Relaxed structures from a DFT study of atomic Cl adsorbed on bare Ni(111)

They can include metastable forms and reference structures, such as a clean host or a free molecule. Learned potentials proposed many of the starting structures, and made any amorphous part.

A slab (ClNi64, net moment 50.1 μB), relaxed in r2SCAN+rVV10 with the first 32 atoms held:
65
Lattice="9.8011 0 0 -4.9006 8.488 0 0 0 23" pbc="T T F"
Ni 0 1.415 5
Ni 2.45 1.415 5
Ni 4.901 1.415 5
Ni 7.351 1.415 5
Ni -1.225 3.537 5
Ni 1.225 3.537 5
Ni 3.675 3.537 5
Ni 6.126 3.537 5
Ni -2.45 5.659 5
Ni 0 5.659 5
Ni 2.45 5.659 5
Ni 4.901 5.659 5
Ni -3.675 7.781 5
Ni -1.225 7.781 5
Ni 1.225 7.781 5
Ni 3.675 7.781 5
Ni 1.225 0.707 7.001
Ni 3.675 0.707 7.001
Ni 6.126 0.707 7.001
Ni 8.576 0.707 7.001
Ni 0 2.829 7.001
Ni 2.45 2.829 7.001
Ni 4.901 2.829 7.001
Ni 7.351 2.829 7.001
Ni -1.225 4.951 7.001
Ni 1.225 4.951 7.001
Ni 3.675 4.951 7.001
Ni 6.126 4.951 7.001
Ni -2.45 7.073 7.001
Ni 0 7.073 7.001
Ni 2.45 7.073 7.001
Ni 4.901 7.073 7.001
Ni -1.21 2.118 8.988
Ni 1.239 2.135 9.018
Ni 3.684 2.119 8.988
Ni 6.138 2.115 8.992
Ni -2.436 4.237 8.988
Ni 0.018 4.241 8.994
Ni 2.457 4.24 8.993
Ni 4.909 4.238 8.988
Ni -1.195 6.348 9.018
Ni 3.671 6.348 9.018
Ni -3.663 6.359 8.983
Ni 1.237 6.353 8.994
Ni -4.888 8.481 8.982
Ni -2.438 8.48 8.983
Ni 0.013 8.478 8.989
Ni 2.461 8.477 8.988
Ni 0.013 1.39 10.972
Ni 2.475 1.389 10.972
Ni 4.919 1.403 10.978
Ni 7.37 1.405 10.976
Ni -1.242 3.507 10.962
Ni 1.245 3.48 11.018
Ni 3.728 3.506 10.962
Ni 6.145 3.526 10.977
Ni -2.447 5.65 10.973
Ni -0.022 5.673 11.02
Ni 2.508 5.669 11.017
Ni 4.935 5.651 10.972
Ni -3.657 7.77 10.969
Ni -1.216 7.782 10.975
Ni 1.243 7.809 10.963
Ni 3.704 7.782 10.972
Cl 1.24 4.944 12.779

A slab (ClNi64, net moment 39.8 μB), relaxed in rev-vdW-DF2 with the first 32 atoms held:
65
Lattice="9.8913 0 0 -4.9457 8.5661 0 0 0 23.2116" pbc="T T F"
Ni 0 1.428 5.046
Ni 2.472 1.428 5.046
Ni 4.946 1.428 5.046
Ni 7.419 1.428 5.046
Ni -1.236 3.57 5.046
Ni 1.236 3.57 5.046
Ni 3.709 3.57 5.046
Ni 6.182 3.57 5.046
Ni -2.473 5.711 5.046
Ni 0 5.711 5.046
Ni 2.473 5.711 5.046
Ni 4.946 5.711 5.046
Ni -3.709 7.853 5.046
Ni -1.236 7.853 5.046
Ni 1.236 7.853 5.046
Ni 3.709 7.853 5.046
Ni 1.236 0.714 7.065
Ni 3.709 0.714 7.065
Ni 6.182 0.714 7.065
Ni 8.655 0.714 7.065
Ni 0 2.855 7.065
Ni 2.472 2.855 7.065
Ni 4.946 2.855 7.065
Ni 7.419 2.855 7.065
Ni -1.236 4.997 7.065
Ni 1.236 4.997 7.065
Ni 3.709 4.997 7.065
Ni 6.182 4.997 7.065
Ni -2.473 7.138 7.065
Ni 0 7.138 7.065
Ni 2.473 7.138 7.065
Ni 4.946 7.138 7.065
Ni -1.232 2.138 9.071
Ni 1.239 2.138 9.07
Ni 3.712 2.137 9.072
Ni 6.187 2.136 9.072
Ni -2.466 4.28 9.072
Ni 0.005 4.298 9.099
Ni 2.475 4.28 9.073
Ni 4.95 4.28 9.077
Ni -3.704 6.424 9.072
Ni -1.228 6.424 9.086
Ni 1.237 6.424 9.087
Ni 3.713 6.423 9.073
Ni -4.942 8.565 9.07
Ni -2.454 8.555 9.099
Ni 0.004 8.558 9.086
Ni 2.462 8.553 9.099
Ni 0.003 1.425 11.072
Ni 2.465 1.438 11.069
Ni 7.433 1.437 11.07
Ni 4.949 1.46 11.057
Ni 1.248 3.549 11.069
Ni -1.239 3.55 11.07
Ni 3.715 3.566 11.074
Ni 6.186 3.565 11.074
Ni -2.501 5.69 11.057
Ni 0.006 5.654 11.126
Ni 2.51 5.688 11.058
Ni 4.95 5.705 11.074
Ni -3.724 7.852 11.069
Ni -1.28 7.876 11.125
Ni 1.288 7.873 11.126
Ni 3.732 7.851 11.069
Cl 0.004 7.135 12.848

A slab (ClNi64, net moment 40 μB), relaxed in vdW-DF2 with the first 32 atoms held:
65
Lattice="10.2343 0 0 -5.1172 8.8632 0 0 0 24.0166" pbc="T T F"
Ni 0 1.478 5.221
Ni 2.558 1.478 5.221
Ni 5.118 1.478 5.221
Ni 7.676 1.478 5.221
Ni -1.279 3.693 5.221
Ni 1.279 3.693 5.221
Ni 3.837 3.693 5.221
Ni 6.397 3.693 5.221
Ni -2.558 5.909 5.221
Ni 0 5.909 5.221
Ni 2.558 5.909 5.221
Ni 5.118 5.909 5.221
Ni -3.837 8.125 5.221
Ni -1.279 8.125 5.221
Ni 1.279 8.125 5.221
Ni 3.837 8.125 5.221
Ni 1.279 0.738 7.31
Ni 3.837 0.738 7.31
Ni 6.397 0.738 7.31
Ni 8.955 0.738 7.31
Ni 0 2.954 7.31
Ni 2.558 2.954 7.31
Ni 5.118 2.954 7.31
Ni 7.676 2.954 7.31
Ni -1.279 5.17 7.31
Ni 1.279 5.17 7.31
Ni 3.837 5.17 7.31
Ni 6.397 5.17 7.31
Ni -2.558 7.386 7.31
Ni 0 7.386 7.31
Ni 2.558 7.386 7.31
Ni 5.118 7.386 7.31
Ni 0.001 0.001 9.381
Ni -1.278 2.214 9.382
Ni 1.278 2.214 9.381
Ni 3.836 2.212 9.384
Ni 6.399 2.211 9.384
Ni -2.554 4.431 9.384
Ni 2.556 4.43 9.384
Ni 5.118 4.43 9.39
Ni 0.002 4.455 9.423
Ni -3.836 6.649 9.384
Ni 1.274 6.649 9.404
Ni 3.837 6.649 9.384
Ni -1.272 6.65 9.403
Ni 2.538 8.849 9.423
Ni -2.538 8.851 9.423
Ni 0 8.855 9.403
Ni 5.115 1.523 11.432
Ni -2.601 5.886 11.432
Ni 2.601 5.883 11.434
Ni -0.002 1.477 11.454
Ni 2.543 1.494 11.454
Ni 7.687 1.493 11.454
Ni -1.288 3.673 11.454
Ni 1.288 3.672 11.453
Ni 3.839 3.693 11.457
Ni 6.396 3.692 11.458
Ni 0.001 5.838 11.519
Ni 5.116 5.906 11.457
Ni -3.861 8.127 11.454
Ni 3.859 8.126 11.453
Ni -1.343 8.16 11.517
Ni 1.34 8.157 11.519
Cl 0 7.385 13.34

A slab (ClNi64, net moment 42.1 μB), relaxed in RPBE with the first 32 atoms held:
65
Lattice="10.0491 0 0 -5.0245 8.7028 0 0 0 23.5819" pbc="T T F"
Ni 0 1.451 5.126
Ni 2.512 1.451 5.126
Ni 5.025 1.451 5.126
Ni 7.537 1.451 5.126
Ni -1.256 3.627 5.126
Ni 1.256 3.627 5.126
Ni 3.768 3.627 5.126
Ni 6.281 3.627 5.126
Ni -2.512 5.802 5.126
Ni 0 5.802 5.126
Ni 2.512 5.802 5.126
Ni 5.025 5.802 5.126
Ni -3.768 7.978 5.126
Ni -1.256 7.978 5.126
Ni 1.256 7.978 5.126
Ni 3.768 7.978 5.126
Ni 1.256 0.725 7.178
Ni 3.768 0.725 7.178
Ni 6.281 0.725 7.178
Ni 8.793 0.725 7.178
Ni 0 2.901 7.178
Ni 2.512 2.901 7.178
Ni 5.025 2.901 7.178
Ni 7.537 2.901 7.178
Ni -1.256 5.076 7.178
Ni 1.256 5.076 7.178
Ni 3.768 5.076 7.178
Ni 6.281 5.076 7.178
Ni -2.512 7.252 7.178
Ni 0 7.252 7.178
Ni 2.512 7.252 7.178
Ni 5.025 7.252 7.178
Ni -1.25 2.171 9.212
Ni 1.26 2.171 9.212
Ni 3.772 2.17 9.214
Ni 6.287 2.169 9.213
Ni -2.504 4.348 9.213
Ni 2.516 4.348 9.214
Ni 5.03 4.347 9.218
Ni 0.006 4.368 9.245
Ni -3.762 6.525 9.214
Ni -1.245 6.526 9.229
Ni 1.257 6.526 9.229
Ni 3.773 6.525 9.214
Ni -5.019 8.7 9.212
Ni -2.489 8.689 9.245
Ni 0.006 8.693 9.229
Ni 2.5 8.688 9.245
Ni 0.007 1.445 11.239
Ni 2.508 1.459 11.238
Ni 5.031 1.485 11.223
Ni 7.555 1.458 11.238
Ni -1.255 3.605 11.238
Ni 1.271 3.604 11.237
Ni 3.777 3.621 11.242
Ni 6.288 3.62 11.242
Ni -2.54 5.777 11.223
Ni 2.556 5.776 11.225
Ni 5.032 5.795 11.242
Ni -3.779 7.975 11.238
Ni 3.794 7.974 11.237
Ni 0.01 5.747 11.302
Ni -1.292 7.997 11.302
Ni 1.307 7.994 11.302
Cl 0.002 7.25 13.077
